Relaxed structures from a DFT study of these cases:
- Mo(C6H6)2 adsorbed on bare Ru(0001)
- the reaction Mo(C6H6)2 → C12H11Mo* + H* (by C-H scission) on bare Ru(0001)

They can include metastable forms and reference structures, such as a clean host or a free molecule. Learned potentials proposed many of the starting structures, and made any amorphous part.

A slab (C12H12MoRu64), relaxed in r2SCAN+rVV10 with the first 32 atoms held:
89
Lattice="10.788 0 0 -5.394 9.3427 0 0 0 27.5" pbc="T T F"
Ru 0 1.557 6
Ru 2.697 1.557 6
Ru 5.394 1.557 6
Ru 8.091 1.557 6
Ru -1.348 3.893 6
Ru 1.348 3.893 6
Ru 4.045 3.893 6
Ru 6.743 3.893 6
Ru -2.697 6.228 6
Ru 0 6.228 6
Ru 2.697 6.228 6
Ru 5.394 6.228 6
Ru -4.045 8.564 6
Ru -1.348 8.564 6
Ru 1.348 8.564 6
Ru 4.045 8.564 6
Ru 1.348 0.779 8.126
Ru 4.045 0.779 8.126
Ru 6.743 0.779 8.126
Ru 9.44 0.779 8.126
Ru 0 3.114 8.126
Ru 2.697 3.114 8.126
Ru 5.394 3.114 8.126
Ru 8.091 3.114 8.126
Ru -1.348 5.45 8.126
Ru 1.348 5.45 8.126
Ru 4.045 5.45 8.126
Ru 6.743 5.45 8.126
Ru -2.697 7.786 8.126
Ru 0 7.786 8.126
Ru 2.697 7.786 8.126
Ru 5.394 7.786 8.126
Ru 2.694 1.559 10.243
Ru 5.393 1.559 10.242
Ru -1.35 3.894 10.235
Ru -1.35 8.564 10.243
Ru -0.002 1.557 10.255
Ru 8.089 1.557 10.254
Ru 1.347 3.895 10.255
Ru 4.044 3.89 10.257
Ru 6.739 3.896 10.255
Ru -2.701 6.23 10.255
Ru -0.001 6.231 10.254
Ru 2.694 6.23 10.265
Ru 5.393 6.229 10.265
Ru -4.043 8.568 10.257
Ru 1.342 8.568 10.257
Ru 4.043 8.567 10.265
Ru 9.435 0.733 12.31
Ru 1.371 0.753 12.293
Ru 4.042 0.781 12.306
Ru 6.714 0.754 12.293
Ru 0.02 3.102 12.327
Ru 2.73 3.108 12.293
Ru 5.354 3.107 12.294
Ru 8.062 3.102 12.326
Ru 4.041 5.441 12.305
Ru -1.352 5.481 12.326
Ru 1.386 5.477 12.31
Ru 6.697 5.476 12.31
Ru -2.711 7.824 12.294
Ru 0.007 7.823 12.293
Ru 2.685 7.793 12.304
Ru 5.4 7.793 12.305
C -1.35 2.445 14.516
C -2.61 4.614 14.524
C -0.102 4.621 14.515
C -0.089 3.168 14.564
C 8.173 3.161 14.562
C -1.358 5.352 14.563
H 9.441 1.365 14.684
H 0.832 5.163 14.684
H 7.241 5.152 14.687
H 0.826 2.643 14.813
H 7.262 2.63 14.817
H -1.36 6.406 14.817
Mo -1.353 3.892 16.328
H 8.236 1.696 18.047
H -0.15 6.086 18.048
H -0.054 1.754 18.062
C 8.755 2.646 18.088
C -0.615 2.679 18.091
H 6.935 3.836 18.054
C 0.067 3.925 18.088
H 1.149 3.95 18.054
C 8.017 3.86 18.088
C -2.09 5.104 18.091
C -0.671 5.137 18.088
H -2.653 6.029 18.062

A slab (C12H12MoRu64), relaxed in r2SCAN+rVV10 with the first 32 atoms held:
89
Lattice="10.788 0 0 -5.394 9.3427 0 0 0 27.5" pbc="T T F"
Ru 0 1.557 6
Ru 2.697 1.557 6
Ru 5.394 1.557 6
Ru 8.091 1.557 6
Ru -1.348 3.893 6
Ru 1.348 3.893 6
Ru 4.045 3.893 6
Ru 6.743 3.893 6
Ru -2.697 6.228 6
Ru 0 6.228 6
Ru 2.697 6.228 6
Ru 5.394 6.228 6
Ru -4.045 8.564 6
Ru -1.348 8.564 6
Ru 1.348 8.564 6
Ru 4.045 8.564 6
Ru 1.348 0.779 8.126
Ru 4.045 0.779 8.126
Ru 6.743 0.779 8.126
Ru 9.44 0.779 8.126
Ru 0 3.114 8.126
Ru 2.697 3.114 8.126
Ru 5.394 3.114 8.126
Ru 8.091 3.114 8.126
Ru -1.348 5.45 8.126
Ru 1.348 5.45 8.126
Ru 4.045 5.45 8.126
Ru 6.743 5.45 8.126
Ru -2.697 7.786 8.126
Ru 0 7.786 8.126
Ru 2.697 7.786 8.126
Ru 5.394 7.786 8.126
Ru -0.005 1.56 10.248
Ru 2.686 1.572 10.246
Ru 5.401 1.571 10.246
Ru 8.092 1.559 10.248
Ru -1.351 3.891 10.249
Ru 5.376 6.223 10.25
Ru -1.351 8.544 10.231
Ru -4.032 8.581 10.24
Ru 1.331 8.581 10.241
Ru 4.044 8.571 10.248
Ru 1.354 3.896 10.256
Ru 4.043 3.896 10.253
Ru 6.731 3.897 10.256
Ru -2.705 6.235 10.251
Ru 0.003 6.235 10.252
Ru 2.71 6.223 10.25
Ru 1.315 0.794 12.276
Ru 4.042 0.8 12.339
Ru 6.77 0.795 12.276
Ru 9.435 0.814 12.298
Ru -0.016 3.114 12.296
Ru 2.696 3.126 12.347
Ru 5.386 3.126 12.347
Ru 8.099 3.114 12.296
Ru -1.353 5.457 12.291
Ru 1.295 5.451 12.292
Ru 6.788 5.452 12.291
Ru -2.686 7.756 12.287
Ru -0.018 7.757 12.288
Ru 2.649 7.821 12.325
Ru 5.436 7.821 12.326
Ru 4.042 5.489 12.538
H 4.039 0.065 13.942
C 3.313 6.671 14.168
C 4.767 6.671 14.167
H 2.824 7.727 14.186
H 5.255 7.727 14.188
C 4.039 1.159 14.492
H 1.86 1.218 14.667
H 6.216 1.22 14.674
Mo 4.036 3.528 14.861
H 1.561 5.671 15.025
H 6.518 5.665 15.022
C 2.803 1.537 15.106
C 5.272 1.539 15.11
C 2.646 5.733 15.057
C 5.433 5.73 15.056
C 3.326 5.256 16.186
C 4.753 5.256 16.185
C 2.803 2.242 16.317
C 5.267 2.247 16.319
H 1.864 2.531 16.772
H 6.204 2.543 16.774
C 4.033 2.571 16.932
H 2.774 4.909 17.048
H 5.305 4.906 17.046
H 4.032 3.148 17.848

A slab (C12H12MoRu64), relaxed in r2SCAN+rVV10 with the first 32 atoms held:
89
Lattice="10.788 0 0 -5.394 9.3427 0 0 0 27.5" pbc="T T F"
Ru 0 1.557 6
Ru 2.697 1.557 6
Ru 5.394 1.557 6
Ru 8.091 1.557 6
Ru -1.348 3.893 6
Ru 1.348 3.893 6
Ru 4.045 3.893 6
Ru 6.743 3.893 6
Ru -2.697 6.228 6
Ru 0 6.228 6
Ru 2.697 6.228 6
Ru 5.394 6.228 6
Ru -4.045 8.564 6
Ru -1.348 8.564 6
Ru 1.348 8.564 6
Ru 4.045 8.564 6
Ru 1.348 0.779 8.126
Ru 4.045 0.779 8.126
Ru 6.743 0.779 8.126
Ru 9.44 0.779 8.126
Ru 0 3.114 8.126
Ru 2.697 3.114 8.126
Ru 5.394 3.114 8.126
Ru 8.091 3.114 8.126
Ru -1.348 5.45 8.126
Ru 1.348 5.45 8.126
Ru 4.045 5.45 8.126
Ru 6.743 5.45 8.126
Ru -2.697 7.786 8.126
Ru 0 7.786 8.126
Ru 2.697 7.786 8.126
Ru 5.394 7.786 8.126
Ru -0.001 1.555 10.247
Ru 5.392 1.554 10.245
Ru 1.35 3.895 10.246
Ru 4.04 3.895 10.245
Ru 2.695 6.225 10.24
Ru -4.051 8.567 10.245
Ru -1.347 8.568 10.246
Ru 1.343 8.568 10.241
Ru 4.048 8.568 10.241
Ru 2.696 1.558 10.261
Ru 8.089 1.554 10.257
Ru -1.35 3.894 10.262
Ru 6.741 3.895 10.262
Ru -2.699 6.229 10.262
Ru 0.002 6.232 10.257
Ru 5.388 6.232 10.256
Ru 6.771 0.769 12.291
Ru 9.405 0.77 12.292
Ru -0.037 3.136 12.283
Ru 5.425 3.136 12.282
Ru 8.088 3.114 12.303
Ru -1.35 5.454 12.303
Ru 1.339 5.486 12.292
Ru 4.049 5.483 12.292
Ru 6.738 5.453 12.302
Ru -2.701 7.749 12.282
Ru 0.022 7.766 12.291
Ru 2.693 7.788 12.303
Ru 5.366 7.765 12.291
Ru 1.33 0.771 12.381
Ru 4.056 0.774 12.383
Ru 2.691 3.134 12.381
C 1.975 0.284 14.547
C 3.44 0.299 14.544
C 1.231 1.54 14.549
C 4.156 1.573 14.542
C 1.95 2.817 14.546
C 3.41 2.834 14.55
H 0.181 1.537 14.818
H 5.207 1.593 14.809
H 1.407 3.716 14.813
H 3.933 3.744 14.819
H -3.926 8.706 14.813
H -1.427 8.734 14.813
Mo 2.696 1.555 16.331
H 0.221 1.194 18.044
H 3.624 3.876 18.043
H -3.622 8.569 18.042
C 2.172 0.232 18.084
C 3.574 0.438 18.086
C 1.292 1.35 18.083
C 4.103 1.758 18.086
H 5.173 1.914 18.054
C 1.816 2.668 18.092
C 3.223 2.871 18.085
H 1.146 3.517 18.066
H -1.15 8.931 18.053

A slab (C12H12MoRu64), relaxed in r2SCAN+rVV10 with the first 32 atoms held:
89
Lattice="10.788 0 0 -5.394 9.3427 0 0 0 27.5" pbc="T T F"
Ru 0 1.557 6
Ru 2.697 1.557 6
Ru 5.394 1.557 6
Ru 8.091 1.557 6
Ru -1.348 3.893 6
Ru 1.348 3.893 6
Ru 4.045 3.893 6
Ru 6.743 3.893 6
Ru -2.697 6.228 6
Ru 0 6.228 6
Ru 2.697 6.228 6
Ru 5.394 6.228 6
Ru -4.045 8.564 6
Ru -1.348 8.564 6
Ru 1.348 8.564 6
Ru 4.045 8.564 6
Ru 1.348 0.779 8.126
Ru 4.045 0.779 8.126
Ru 6.743 0.779 8.126
Ru 9.44 0.779 8.126
Ru 0 3.114 8.126
Ru 2.697 3.114 8.126
Ru 5.394 3.114 8.126
Ru 8.091 3.114 8.126
Ru -1.348 5.45 8.126
Ru 1.348 5.45 8.126
Ru 4.045 5.45 8.126
Ru 6.743 5.45 8.126
Ru -2.697 7.786 8.126
Ru 0 7.786 8.126
Ru 2.697 7.786 8.126
Ru 5.394 7.786 8.126
Ru -1.353 3.913 10.221
Ru 1.359 3.906 10.233
Ru 6.739 3.894 10.231
Ru -2.703 6.243 10.233
Ru -0.007 6.231 10.243
Ru 2.699 6.219 10.225
Ru 5.387 6.234 10.243
Ru -4.055 8.571 10.239
Ru -1.352 8.564 10.247
Ru 1.349 8.575 10.247
Ru -0.012 1.549 10.26
Ru 8.085 1.549 10.26
Ru 2.692 1.559 10.251
Ru 5.423 1.551 10.269
Ru 4.043 3.897 10.257
Ru 4.029 8.571 10.261
Ru 1.354 0.744 12.291
Ru 3.994 0.82 12.296
Ru 0.014 3.107 12.301
Ru 2.718 3.129 12.285
Ru 5.376 3.141 12.293
Ru 8.075 3.127 12.304
Ru 1.389 5.448 12.274
Ru 4.035 5.448 12.287
Ru 6.698 5.469 12.278
Ru -2.746 7.811 12.306
Ru -0.033 7.786 12.325
Ru 5.413 7.786 12.29
Ru 9.483 0.789 12.36
Ru -1.386 5.421 12.383
Ru 2.739 7.764 12.36
Ru 6.696 0.805 12.604
H -1.446 6.961 13.354
H 0.594 3.679 13.962
C -1.559 4.365 14.152
H 2.568 7.465 14.218
H 0.14 7.948 14.239
C 0.843 8.836 14.188
C 2.262 8.584 14.31
C -0.45 3.499 14.449
C 5.759 0.774 14.64
H 4.679 0.96 14.613
Mo 8.404 2.162 14.705
H 7.309 5.044 14.966
C 8.186 4.426 15.137
C 2.976 9.257 15.385
C -0.384 2.677 15.615
C 6.48 1.416 15.731
H 3.924 8.84 15.705
H 0.466 2.025 15.772
C 7.62 0.745 16.249
H 5.942 2.118 16.356
C 8.363 3.784 16.385
C -1.333 2.931 16.631
H 7.586 3.871 17.137
H 7.97 0.961 17.247
H -1.26 2.411 17.576

A slab (C12H12MoRu64), relaxed in r2SCAN+rVV10 with the first 32 atoms held:
89
Lattice="10.788 0 0 -5.394 9.3427 0 0 0 27.5" pbc="T T F"
Ru 0 1.557 6
Ru 2.697 1.557 6
Ru 5.394 1.557 6
Ru 8.091 1.557 6
Ru -1.348 3.893 6
Ru 1.348 3.893 6
Ru 4.045 3.893 6
Ru 6.743 3.893 6
Ru -2.697 6.228 6
Ru 0 6.228 6
Ru 2.697 6.228 6
Ru 5.394 6.228 6
Ru -4.045 8.564 6
Ru -1.348 8.564 6
Ru 1.348 8.564 6
Ru 4.045 8.564 6
Ru 1.348 0.779 8.126
Ru 4.045 0.779 8.126
Ru 6.743 0.779 8.126
Ru 9.44 0.779 8.126
Ru 0 3.114 8.126
Ru 2.697 3.114 8.126
Ru 5.394 3.114 8.126
Ru 8.091 3.114 8.126
Ru -1.348 5.45 8.126
Ru 1.348 5.45 8.126
Ru 4.045 5.45 8.126
Ru 6.743 5.45 8.126
Ru -2.697 7.786 8.126
Ru 0 7.786 8.126
Ru 2.697 7.786 8.126
Ru 5.394 7.786 8.126
Ru -0.005 1.563 10.25
Ru 2.702 1.566 10.245
Ru 1.347 3.892 10.248
Ru 2.696 6.23 10.248
Ru 5.389 6.22 10.245
Ru -4.045 8.564 10.229
Ru 5.395 1.559 10.262
Ru 8.095 1.555 10.258
Ru -1.347 3.895 10.259
Ru 4.042 3.895 10.257
Ru 6.742 3.891 10.261
Ru -2.695 6.235 10.254
Ru -0.003 6.231 10.251
Ru -1.353 8.559 10.254
Ru 1.347 8.562 10.259
Ru 4.038 8.566 10.25
Ru 1.364 0.807 12.327
Ru 4.082 0.802 12.293
Ru 6.754 0.776 12.307
Ru 9.411 0.795 12.302
Ru -0.015 3.132 12.304
Ru 2.704 3.139 12.299
Ru 5.388 3.118 12.308
Ru 8.099 3.106 12.307
Ru -1.339 5.441 12.299
Ru 4.028 5.432 12.299
Ru 6.741 5.406 12.292
Ru 1.346 5.451 12.309
Ru 0.013 7.782 12.299
Ru 2.674 7.789 12.304
Ru 5.378 7.758 12.327
Ru -2.738 7.808 12.359
H 1.297 0.68 14.169
C -4.157 7.781 14.247
H 5.466 7.874 14.172
C -3.423 9.067 14.244
C -2.299 9.238 15.147
H 3.62 0.846 15.157
H 6.506 5.794 15.169
C -3.731 6.73 15.155
C -2.543 6.901 15.905
C -1.84 8.132 15.903
H -0.453 1.655 15.991
H 3.732 8.811 16.032
Mo -4.035 8.571 16.389
H -2.199 6.095 16.541
H -0.97 8.249 16.537
C -0.165 0.895 16.709
C 4.539 8.993 16.733
C 0.904 1.122 17.605
H 1.449 2.058 17.558
H 4.423 7.035 17.648
C 4.927 7.994 17.656
C 1.333 0.1 18.488
C 6.034 8.2 18.516
H 2.179 0.265 19.143
H 6.35 7.418 19.194

A slab (C12H12MoRu64), relaxed in r2SCAN+rVV10 with the first 32 atoms held:
89
Lattice="10.788 0 0 -5.394 9.3427 0 0 0 27.5" pbc="T T F"
Ru 0 1.557 6
Ru 2.697 1.557 6
Ru 5.394 1.557 6
Ru 8.091 1.557 6
Ru -1.348 3.893 6
Ru 1.348 3.893 6
Ru 4.045 3.893 6
Ru 6.743 3.893 6
Ru -2.697 6.228 6
Ru 0 6.228 6
Ru 2.697 6.228 6
Ru 5.394 6.228 6
Ru -4.045 8.564 6
Ru -1.348 8.564 6
Ru 1.348 8.564 6
Ru 4.045 8.564 6
Ru 1.348 0.779 8.126
Ru 4.045 0.779 8.126
Ru 6.743 0.779 8.126
Ru 9.44 0.779 8.126
Ru 0 3.114 8.126
Ru 2.697 3.114 8.126
Ru 5.394 3.114 8.126
Ru 8.091 3.114 8.126
Ru -1.348 5.45 8.126
Ru 1.348 5.45 8.126
Ru 4.045 5.45 8.126
Ru 6.743 5.45 8.126
Ru -2.697 7.786 8.126
Ru 0 7.786 8.126
Ru 2.697 7.786 8.126
Ru 5.394 7.786 8.126
Ru 2.706 1.549 10.235
Ru 8.094 1.557 10.248
Ru 1.332 3.905 10.222
Ru 4.047 3.892 10.247
Ru 6.746 3.899 10.221
Ru -0.012 6.236 10.238
Ru 4.046 8.561 10.246
Ru -0.004 1.558 10.253
Ru 5.388 1.559 10.259
Ru -1.348 3.895 10.251
Ru -2.694 6.231 10.263
Ru 2.704 6.208 10.254
Ru 5.368 6.196 10.271
Ru -4.043 8.564 10.261
Ru -1.351 8.571 10.252
Ru 1.344 8.568 10.256
Ru 1.3 0.791 12.288
Ru 6.797 0.799 12.284
Ru 9.446 0.788 12.291
Ru 2.614 3.049 12.317
Ru -0.007 3.11 12.29
Ru 8.083 3.122 12.295
Ru -1.351 5.422 12.291
Ru 6.779 5.441 12.285
Ru -2.725 7.774 12.325
Ru 0.005 7.786 12.303
Ru 2.719 7.817 12.318
Ru 5.419 7.792 12.283
Ru 5.483 3.084 12.351
Ru 1.312 5.407 12.357
Ru 4.06 0.722 12.517
Ru 4.079 5.474 12.538
C 3.192 6.509 14.193
H 2.855 7.6 14.244
Mo 3.929 3.024 14.34
H 1.125 5.734 14.308
H -2.554 8.029 14.311
H -0.079 8.087 14.29
C -2.069 9.049 14.295
C -0.616 9.081 14.28
C 2.218 5.473 14.435
C 4.567 6.215 14.525
H 5.269 7.056 14.585
C 5.437 0.8 15.012
H 6.523 0.861 14.964
H 1.552 0.717 15.069
C 2.641 0.719 15.071
C 2.486 4.473 15.434
C 4.829 5.087 15.412
H 1.645 3.928 15.847
H 5.838 4.969 15.794
C 3.323 1.511 16
C 4.753 1.566 15.96
C 3.754 4.463 16.075
H 5.311 2.146 16.684
H 2.768 2.027 16.772
H 3.911 3.936 17.007

A slab (C12H12MoRu64), relaxed in r2SCAN+rVV10 with the first 32 atoms held:
89
Lattice="10.788 0 0 -5.394 9.3427 0 0 0 27.5" pbc="T T F"
Ru 0 1.557 6
Ru 2.697 1.557 6
Ru 5.394 1.557 6
Ru 8.091 1.557 6
Ru -1.348 3.893 6
Ru 1.348 3.893 6
Ru 4.045 3.893 6
Ru 6.743 3.893 6
Ru -2.697 6.228 6
Ru 0 6.228 6
Ru 2.697 6.228 6
Ru 5.394 6.228 6
Ru -4.045 8.564 6
Ru -1.348 8.564 6
Ru 1.348 8.564 6
Ru 4.045 8.564 6
Ru 1.348 0.779 8.126
Ru 4.045 0.779 8.126
Ru 6.743 0.779 8.126
Ru 9.44 0.779 8.126
Ru 0 3.114 8.126
Ru 2.697 3.114 8.126
Ru 5.394 3.114 8.126
Ru 8.091 3.114 8.126
Ru -1.348 5.45 8.126
Ru 1.348 5.45 8.126
Ru 4.045 5.45 8.126
Ru 6.743 5.45 8.126
Ru -2.697 7.786 8.126
Ru 0 7.786 8.126
Ru 2.697 7.786 8.126
Ru 5.394 7.786 8.126
Ru 2.7 1.56 10.235
Ru 5.39 1.572 10.248
Ru 8.093 1.557 10.242
Ru -1.347 3.891 10.24
Ru 1.34 3.918 10.226
Ru 6.748 3.906 10.221
Ru 0 6.237 10.246
Ru 2.706 6.208 10.249
Ru 1.334 8.568 10.238
Ru 4.051 8.568 10.242
Ru 0.002 1.563 10.258
Ru 4.045 3.897 10.254
Ru -2.697 6.232 10.27
Ru 5.392 6.227 10.256
Ru -4.045 8.568 10.264
Ru -1.358 8.562 10.253
Ru 1.318 0.773 12.292
Ru 6.765 0.805 12.272
Ru 9.449 0.82 12.287
Ru -0.022 3.109 12.292
Ru 5.471 3.11 12.314
Ru 8.072 3.101 12.287
Ru -1.358 5.427 12.317
Ru 6.778 5.437 12.324
Ru -2.707 7.78 12.321
Ru -0.017 7.791 12.294
Ru 2.69 7.821 12.284
Ru 5.394 7.784 12.31
Ru 4.067 0.753 12.393
Ru 2.578 3.073 12.367
Ru 1.334 5.44 12.385
Ru 4.104 5.45 12.452
H -2.683 6.221 13.414
C 3.934 6.934 14.243
Mo 3.79 3.182 14.325
C 1.458 6.888 14.344
C 4.11 0.882 14.435
C 2.678 7.666 14.371
H 0.515 7.419 14.544
H 4.846 7.52 14.464
H 6.275 1.184 14.641
C 1.491 5.465 14.571
C 3.986 5.544 14.724
H 1.965 0.643 14.768
H 2.682 8.641 14.847
H 0.567 5.028 14.941
C 2.883 1.096 15.14
C 5.294 1.406 15.061
C 2.738 4.914 15.165
H 4.89 5.343 15.303
C 2.818 1.964 16.237
C 5.237 2.214 16.211
H 2.653 4.759 16.245
H 6.149 2.637 16.616
H 1.857 2.209 16.672
C 3.997 2.538 16.766
H 3.934 3.234 17.593

A slab (C12H12MoRu64), relaxed in r2SCAN+rVV10 with the first 32 atoms held:
89
Lattice="10.788 0 0 -5.394 9.3427 0 0 0 27.5" pbc="T T F"
Ru 0 1.557 6
Ru 2.697 1.557 6
Ru 5.394 1.557 6
Ru 8.091 1.557 6
Ru -1.348 3.893 6
Ru 1.348 3.893 6
Ru 4.045 3.893 6
Ru 6.743 3.893 6
Ru -2.697 6.228 6
Ru 0 6.228 6
Ru 2.697 6.228 6
Ru 5.394 6.228 6
Ru -4.045 8.564 6
Ru -1.348 8.564 6
Ru 1.348 8.564 6
Ru 4.045 8.564 6
Ru 1.348 0.779 8.126
Ru 4.045 0.779 8.126
Ru 6.743 0.779 8.126
Ru 9.44 0.779 8.126
Ru 0 3.114 8.126
Ru 2.697 3.114 8.126
Ru 5.394 3.114 8.126
Ru 8.091 3.114 8.126
Ru -1.348 5.45 8.126
Ru 1.348 5.45 8.126
Ru 4.045 5.45 8.126
Ru 6.743 5.45 8.126
Ru -2.697 7.786 8.126
Ru 0 7.786 8.126
Ru 2.697 7.786 8.126
Ru 5.394 7.786 8.126
Ru -0.004 1.556 10.242
Ru 8.09 1.557 10.242
Ru -1.35 3.891 10.245
Ru 4.043 3.896 10.247
Ru 2.693 6.222 10.238
Ru 5.394 6.223 10.239
Ru -4.038 8.576 10.236
Ru 1.336 8.574 10.236
Ru 4.044 8.564 10.227
Ru 2.699 1.568 10.259
Ru 5.387 1.566 10.257
Ru 1.353 3.901 10.265
Ru 6.736 3.902 10.263
Ru -2.699 6.231 10.254
Ru -0.001 6.231 10.254
Ru -1.35 8.558 10.268
Ru 1.374 0.794 12.285
Ru 4.042 0.765 12.312
Ru 6.712 0.794 12.284
Ru 9.435 0.765 12.343
Ru 0.001 3.122 12.296
Ru 5.453 3.103 12.348
Ru 8.086 3.123 12.296
Ru -1.351 5.445 12.3
Ru 1.32 5.422 12.308
Ru 6.766 5.423 12.307
Ru -2.665 7.783 12.291
Ru -0.037 7.784 12.292
Ru 2.632 7.791 12.336
Ru 5.453 7.791 12.336
Ru 2.634 3.106 12.351
Ru 4.042 5.505 12.449
C 9.433 0.155 14.439
Mo 4.057 3.964 14.409
C 4.043 6.494 14.421
C 2.796 7.296 14.455
C 5.288 7.3 14.455
C 2.813 8.717 14.453
C 5.267 8.721 14.451
H 4.057 0.78 14.649
H 1.9 6.795 14.813
H 6.185 6.802 14.815
H -4.607 9.231 14.751
H 1.897 9.223 14.752
H 9.431 1.093 14.99
C 4.057 1.726 15.199
H 1.893 1.922 15.188
H 6.22 1.917 15.199
H 4.044 5.776 15.295
C 2.828 2.356 15.516
C 5.285 2.352 15.523
C 2.825 3.524 16.321
C 5.287 3.525 16.321
H 1.889 3.992 16.593
H 6.223 3.996 16.589
C 4.056 4.066 16.762
H 4.056 4.974 17.352
